Relaxed structures from a DFT study of a free-standing (10-10) film of 6 cation layers cut from wurtzite (P63mc) AlN; at -2% biaxial strain, bare

They can include metastable forms, forms that only their symmetry keeps from distorting, and reference structures, such as a clean host or a free molecule. Many lattices were held, and may come from another functional. Learned potentials proposed many of the starting structures, and made any amorphous part.

A bulk crystal (AlN), relaxed in r2SCAN+rVV10 with the lattice of the film's plane held:
{"group": "Cmc2_1", "cell": {"a": 3.04, "b": 5.44, "c": 4.87}, "sites": [["Al", "4a", 0, 0.3344, 0.0026], ["N", "4a", 0, 0.3364, 0.6174]]}

A film (12 Al and 12 N atoms), relaxed in r2SCAN+rVV10:
24
Lattice="3.0397 0 0 0 4.8701 0 0 0 28.5" pbc="T T F"
N 0.009 1.832 6.997
Al 0.009 0.09 7.225
Al 1.528 2.379 7.825
N 1.528 4.252 7.925
N 1.528 1.843 9.694
Al 1.528 4.847 9.75
Al 0.009 2.391 10.613
N 0.009 4.271 10.645
N 0.009 1.839 12.417
Al 0.009 4.834 12.439
Al 1.529 2.396 13.344
N 1.529 4.273 13.363
N 1.529 1.838 15.137
Al 1.529 4.831 15.156
Al 0.009 2.399 16.061
N 0.009 4.274 16.083
N 0.009 1.836 17.855
Al 0.009 4.826 17.887
Al 1.529 2.412 18.751
N 1.529 4.278 18.806
N 1.529 1.816 20.575
Al 1.529 4.814 20.675
Al 0.009 2.525 21.275
N 0.009 4.267 21.503
